Relaxed structures: amorphous Al50Hf37Ta13 oxide

A learned potential made each cell by melting and quenching, and DFT then relaxed it at 0 K.

A cell of the glass, with its volume free (Al18Hf13O63Ta4), relaxed in r2SCAN+rVV10:
98
Lattice="10.4356 0 0 0 10.4356 0 0 0 10.4356" pbc="T T T"
O 7.755 8.519 0.083
O 6.01 6.363 0.237
O 0.546 9.341 0.182
Hf 7.779 0.035 0.328
O 8.968 1.775 0.347
O 3.251 9.296 0.418
Ta 1.06 5.119 0.518
Ta 7.914 6.719 0.504
Al 1.962 0.092 0.736
O 10.117 3.9 0.68
O 3.405 1.516 0.801
O 5.14 3.175 0.811
O 9.94 6.521 0.773
Hf 4.043 7.332 0.801
Al 5.3 1.356 0.952
O 7.64 4.635 0.962
O 1.998 6.906 1.031
Al 0.549 7.907 1.144
O 3.937 5.367 1.488
Ta 8.593 3.109 1.712
Ta 3.353 3.378 1.799
O 5.784 10.335 1.79
O 7.054 1.955 1.899
O 8.281 10.129 2.267
O 1.36 0.183 2.384
O 1.727 4.297 2.391
O 7.89 7.253 2.557
O 4.861 7.417 2.67
O 0.002 8.37 2.707
O 9.766 2.049 2.913
Al 6.801 0.461 3.179
O 3.042 2.027 3.245
Al 4.337 5.685 3.243
Hf 9.958 10.279 3.291
O 4.466 3.915 3.354
O 10.237 5.827 3.608
O 8.142 3.837 3.689
Al 9.363 7.321 3.757
Al 2.34 0.532 3.854
Hf 6.424 7.651 3.931
O 2.822 6.247 4.074
O 3.313 9.515 4.068
O 5.499 1.393 4.323
O 5.711 5.781 4.441
O 6.38 9.549 4.42
O 8.045 1.057 4.502
Al 9.121 2.524 4.527
Hf 1.206 4.925 4.544
Al 4.118 2.645 4.599
Al 3.022 7.875 4.693
O 0.822 0.423 4.879
O 9.551 8.876 4.876
O 8.033 6.718 5.046
O 0.229 3.103 5.226
Hf 7.218 4.732 5.196
O 4.683 7.888 5.407
O 2.838 3.7 5.48
O 3.219 1.173 5.608
Al 6.71 1.769 5.623
Hf 4.716 10.055 5.579
O 5.502 3.41 5.842
O 1.758 8.216 5.844
Al 0.413 9.362 6.027
O 8.049 2.838 6.08
O 0.51 5.785 6.235
Hf 1.335 1.963 6.509
O 5.948 0.845 6.889
O 8.302 5.045 6.886
O 3.287 6.061 7.048
Hf 3.987 4.122 7.165
Hf 8.541 6.999 7.229
O 6.856 7.903 7.214
O 0.692 0.179 7.327
Hf 5.011 7.28 7.442
O 4.321 9.246 7.396
O 10.127 8.232 7.534
Hf 1.508 6.852 7.56
Al 8.612 3.498 7.661
O 2.403 2.951 7.881
O 10.099 2.632 7.981
O 5.48 5.33 8.069
Al 5.241 1.26 8.427
O 1.877 8.62 8.576
O 4.733 2.961 8.728
O 3.608 0.681 8.803
Al 0.281 9.492 8.793
O 7.468 3.333 8.931
Al 3.445 9.315 8.994
O 9.206 0.023 9.137
O 1.125 5.669 9.144
O 8.33 6.326 9.114
O 4.284 7.672 9.268
Al 10.042 1.594 9.405
Al 2.809 2.193 9.487
Hf 6.092 4.35 9.844
O 6.142 0.845 9.854
O 1.271 1.267 9.921
O 2.462 3.758 10.434

A cell of the glass, with its volume free (Al18Hf13O63Ta4), relaxed in r2SCAN+rVV10:
98
Lattice="10.7496 0 0 0 10.7496 0 0 0 10.7496" pbc="T T T"
O 6.951 3.461 0.168
O 6.93 10.229 0.339
O 4.524 1.739 0.458
Hf 6.52 1.566 0.602
Hf 0.171 3.797 0.671
Al 1.382 6.783 0.903
Al 6.854 8.349 0.971
O 1.498 8.528 0.989
Al 8.869 10.316 0.998
O 7.135 6.378 1.131
O 10.646 10.572 1.102
O 1.621 2.499 1.461
O 0.312 5.572 1.518
O 2.875 6.394 1.762
O 8.404 8.767 1.791
O 8.209 0.944 1.916
Ta 3.599 8.33 1.917
O 5.401 8.683 1.852
Al 0.954 9.844 2.36
O 6.103 1.9 2.629
O 10.265 3.413 2.577
Al 7.625 5.823 2.714
O 2.757 9.796 2.674
O 4.402 4.113 2.924
Al 0.911 2.338 3.051
O 9.251 6.146 3.304
O 7.296 4.284 3.403
O 0.04 8.628 3.355
O 0.628 0.656 3.465
Al 10.721 5.067 3.453
Al 5.795 3.349 3.557
Hf 3.169 5.447 3.638
O 6.914 7.154 3.596
O 4.023 7.345 3.658
Ta 7.502 1.009 3.782
Hf 8.7 8.23 3.775
O 1.692 3.675 3.958
O 1.22 6.211 4.141
O 8.864 10.23 4.33
O 6.295 10.606 4.476
O 9.025 1.884 4.641
Al 0.624 7.761 4.812
Al 10.322 0.621 4.924
O 6.647 2.56 5.054
O 10.339 4.305 5.118
Hf 5.541 7.337 5.085
Hf 8.415 3.879 5.2
O 4.585 5.457 5.22
O 9.685 7.811 5.566
Al 1.111 3.359 5.738
O 1.76 8.591 5.704
O 7.24 8.567 5.661
O 4.575 9.018 5.726
O 0.675 1.65 5.925
O 7.687 5.518 5.994
O 3.002 3.186 6.061
Al 6.031 9.976 6.204
Al 8.785 9.419 6.345
O 10.298 10.303 6.38
O 5.217 0.839 6.621
Al 3.047 9.168 6.588
O 7.641 0.039 6.941
O 2.605 0.167 7.016
Ta 3.667 1.817 7.086
O 5.494 6.881 7.126
O 8.619 2.958 7.182
Hf 4.6 5.074 7.226
Hf 8.722 6.661 7.317
Al 0.791 0.203 7.42
Hf 6.888 1.915 7.367
O 5.31 3.194 7.525
O 0.696 3.666 7.461
O 2.778 5.568 7.507
O 10.543 6.208 7.68
O 8.575 8.579 7.942
O 5.723 9.451 8.022
Al 10.096 2.833 8.225
O 3.142 8.384 8.16
Hf 1.226 5.258 8.588
O 0.054 1.277 8.676
O 3.193 2.299 8.788
O 7.989 5.64 8.839
Hf 4.939 7.817 8.916
O 0.945 9.641 8.879
Hf 7.428 9.878 9.075
O 6.864 1.242 9.219
O 5.037 5.677 9.291
O 9.944 3.733 9.739
Al 2.098 8.507 9.653
O 1.458 6.813 9.904
O 6.691 8.008 9.974
O 9.182 10.409 9.978
Al 0.211 0.016 10.051
O 1.852 3.962 10.244
Hf 6.759 5.288 10.236
O 1.966 0.572 10.482
O 3.725 8.34 10.582
Ta 2.81 2.151 10.673

A cell of the glass, with its volume free (Al17Hf13O64Ta5), relaxed in r2SCAN+rVV10:
99
Lattice="10.4837 0 0 0 10.4837 0 0 0 10.4837" pbc="T T T"
Ta 7.694 1.739 0.122
O 8.703 9.012 0.093
Al 0.944 6.094 0.199
O 5.496 9.217 0.208
O 5.522 1.566 0.475
O 5.108 4.647 0.869
O 2.467 5.921 1.148
O 6.955 7.074 1.061
O 2.769 8.873 1.212
O 1.968 2.394 1.416
Al 8.716 6.669 1.472
O 8.025 0.542 1.618
O 10.378 5.971 1.625
Al 9.251 9.768 1.577
O 7.201 2.922 1.674
O 0.378 10.316 1.674
Hf 3.223 4.048 1.822
Al 4.751 9.197 1.856
Al 2.796 7.365 2.171
O 4.061 0.293 2.31
Hf 2.052 0.532 2.348
O 4.535 7.557 2.433
Hf 5.88 5.967 2.497
O 8.952 8.26 2.485
Hf 5.8 1.373 2.551
O 8.189 5.374 2.679
O 6.167 9.755 2.933
O 4.42 2.818 3.111
Al 7.788 3.518 3.191
O 4.077 5.247 3.217
Al 0.665 5.731 3.192
O 1.598 4.257 3.267
O 1.463 7.284 3.335
O 2.119 9.679 3.873
O 7.121 1.908 3.989
O 6.484 4.505 3.998
O 6.773 7.105 3.995
Hf 7.619 8.921 4.068
O 1.837 1.642 4.215
O 9.251 3.238 4.229
O 9.228 10.243 4.372
Hf 0.474 8.667 4.635
O 10.391 5.503 4.825
Hf 8.213 5.907 4.789
Ta 4.583 4.012 4.875
Hf 0.874 3.392 5.027
O 9.13 7.668 4.984
Hf 8.631 1.464 5.227
Ta 2.852 0.33 5.427
O 4.621 0.996 5.39
O 4.711 5.688 5.609
O 2.859 3.657 5.841
O 3.621 9.05 5.947
O 6.901 9.136 5.951
O 0.995 10.017 6.033
O 1.427 7.606 6.051
O 5.698 3.259 6.158
O 10.285 2.008 6.264
Al 5.264 8.875 6.531
O 7.279 5.859 6.593
O 7.364 1.19 6.732
Al 0.659 6.153 6.66
Al 5.603 1.617 6.806
O 0.709 4.375 6.857
O 2.524 1.096 7.117
Al 5.493 5.84 7.197
Al 2.983 7.804 7.265
O 4.824 7.44 7.41
Hf 0.572 0.655 7.602
O 9.761 6.828 7.597
Al 7.445 10.037 7.647
O 9.252 9.967 7.587
O 5.505 10.232 7.633
O 2.242 6.18 7.755
Hf 2.421 4.221 7.986
O 4.389 4.66 8.047
O 8.957 4.224 8.248
Ta 8.191 5.867 8.419
O 4.915 2.078 8.457
O 7.516 8.187 8.577
O 3.099 8.928 8.658
O 1.129 2.404 8.784
O 6.344 5.561 8.932
Hf 9.746 8.475 8.961
Al 10.214 3.485 9.199
O 7.181 0.373 9.336
O 0.626 10.006 9.272
Hf 4.791 0.259 9.47
O 7.028 3.207 9.504
Ta 5.302 3.842 9.576
O 0.891 4.719 9.625
O 3.28 3.475 9.988
O 0.914 7.698 9.995
Al 2.058 9.179 10.038
O 8.957 6.437 10.085
O 2.877 0.501 10.226
Al 2.191 2.092 10.19
O 9.44 2.303 10.218
Al 7.018 8.38 10.31

A cell of the glass, with its volume free (Al18Hf13O63Ta4), relaxed in r2SCAN+rVV10:
98
Lattice="10.3833 0 0 0 10.3833 0 0 0 10.3833" pbc="T T T"
Hf 6.477 2.218 0.119
O 1.667 1.354 0.195
O 5.314 5.601 0.227
O 4.547 2.881 0.451
O 2.312 4.915 0.543
Hf 10.074 0.613 0.638
Al 4.004 4.549 0.638
O 9.177 8.815 0.574
O 7.907 2.999 1.29
O 3.746 10.163 1.321
O 1.194 9.443 1.358
Al 9.47 3.954 1.482
Al 0.348 7.849 1.485
Hf 6.709 6.091 1.635
O 8.442 0.277 1.819
O 6.003 1.457 1.984
O 8.506 5.445 1.953
O 10.144 2.228 2.051
O 6.693 8.022 2.063
Hf 3.869 1.737 2.207
Al 8.248 8.928 2.249
O 3.981 4.927 2.343
O 2.292 2.994 2.434
Al 2.112 4.747 2.418
O 0.324 4.897 2.513
O 1.671 7.35 2.683
O 9.498 7.724 2.767
Hf 2.777 9.134 2.902
O 4.255 7.624 3.013
Hf 7.884 1.794 3.092
O 2.203 0.706 3.252
Al 1.033 2.085 3.366
O 6.287 5.233 3.407
Al 9.534 6.015 3.396
Al 5.758 8.539 3.608
O 8.413 3.52 3.93
O 7.438 9.352 3.895
O 4.716 10.01 3.875
O 4.458 2.415 4.011
O 2.402 5.224 4.14
Hf 4.461 5.787 4.124
O 9.471 0.829 4.197
Al 1.85 6.987 4.479
O 8.376 6.147 4.777
O 2.265 8.683 4.806
O 6.899 1.386 4.949
O 1.02 2.868 4.991
O 0.354 6.252 5.004
O 5.609 7.396 4.994
Ta 4.86 1.061 5.194
Hf 7.326 4.508 5.216
Ta 8.628 9.966 5.332
O 9.971 8.728 5.392
O 5.273 4.66 5.647
O 3.122 0.773 5.946
O 2.973 6.35 5.99
Hf 1.377 4.731 6.156
Al 1.698 1.892 6.355
Hf 9.364 7.06 6.444
O 7.763 8.405 6.414
Al 2.197 9.453 6.397
Al 6.408 7.37 6.491
O 5.958 10.261 6.608
O 0.941 0.287 6.742
O 5.275 2.293 6.758
O 7.83 3.179 6.823
O 2.752 3.352 6.754
Al 4.415 3.8 6.929
O 8.595 0.584 7.038
Al 6.983 1.587 7.023
O 7.332 5.924 7.04
O 9.906 5.028 7.101
O 1.361 7.977 7.264
O 3.72 8.96 7.253
O 0.386 2.49 7.615
Hf 3.261 6.996 7.866
Al 10.148 0.774 7.998
O 5.418 7.472 7.98
O 4.467 5.027 8.203
O 1.767 5.556 8.247
Hf 9.198 3.536 8.334
Ta 5.371 9.708 8.297
O 9.384 7.822 8.375
O 6.422 1.154 8.764
Hf 6.346 5.556 8.835
Al 0.699 8.139 8.917
O 3.97 0.335 9.125
O 0.545 9.942 9.217
O 7.193 3.802 9.271
O 9.247 1.565 9.445
O 6.767 9.1 9.392
O 2.562 8.267 9.514
Al 8.207 8.141 9.648
Al 1.04 5.354 9.848
O 10.021 4.286 10.103
O 7.548 6.584 10.075
Ta 2.533 10.138 10.203
O 0.535 6.972 10.34
